Computed properties of TaTi3Ge2 (I4mm)

TaTi3Ge2 was built from ZrTi3Ge2 (I4mm; itself a constructed crystal) by replacing Zr by Ta.

Our DFT code relaxed the cell in r2SCAN, with our DFT code's soft PAW datasets, plane waves to 500 eV, Gaussian smearing of 0.1 eV. A copy was also relaxed with the hybrid HSE06 (our DFT code), PBEsol (our DFT code) and the machine-learned potential PET-OMAD-S.

Computing times, on virtual CPUs of a shared AMD EPYC server
Method | k-points | One run
r2SCAN (our DFT code) | 10×10×10 | 79 s on 1 CPU
r2SCAN (VASP) | 10×10×10 | not given
PBEsol (our DFT code) | 10×10×10 | 47 s on 1 CPU
r2SCAN+D3(BJ)-ATM (our DFT code) | 10×10×10 | 48 s on 1 CPU
HSE06 (our DFT code) | 8×8×8 | 66 s on 6 CPUs
PET-OMAD-S | n/a | under 1 s on 1 CPU
One run is the wall time to compute the 6-atom cell from scratch, at fixed geometry with those k-points, plus any analysis of its bands, orbitals and charges, which differs between methods.

HSE06 tends to make a metal's bands too wide and its moments too large, so a GGA is often nearer to measurement. The density of states is a broadened average over interpolated bands, and can be 20% or more from the value at the Fermi level itself.

The crystal is tetragonal (I4mm). Its primitive cell in fractional coordinates:
a, b, c = 3.662, 3.662, 7.67 Å; α, β, γ = 103.81°, 76.19°, 90°
Ti 0.3622 0.6378 0.2755
Ti 0.6821 0.8179 0.6359
Ti 0.1821 0.3179 0.6359
Ge 0.5461 0.4539 0.9079
Ge 0.818 0.182 0.364
Ta 0.0012 0.9988 0.9977

At 0 K, r2SCAN finds no imaginary vibration at the zone centre.

Formation energy (eV/atom): r2SCAN gives −0.565, HSE06 gives −0.574, PBEsol gives −0.583, PET-OMAD-S gives −0.590
Volume per atom (Å³): r2SCAN gives 16.14, HSE06 gives 16.04, PBEsol gives 15.78, PET-OMAD-S gives 15.80
Bulk modulus (GPa): PBEsol gives 157, PET-OMAD-S gives 145
Density of states at E_F (states/eV per atom): r2SCAN gives 0.70, HSE06 gives 0.55, PBEsol gives 0.74
Shear modulus (GPa): PBEsol gives 65, PET-OMAD-S gives 55
Debye temperature from elasticity (K): PBEsol gives 372, PET-OMAD-S gives 344

It has no band gap in r2SCAN, and the states at the Fermi level are mainly Ti d. It has none in HSE06 either.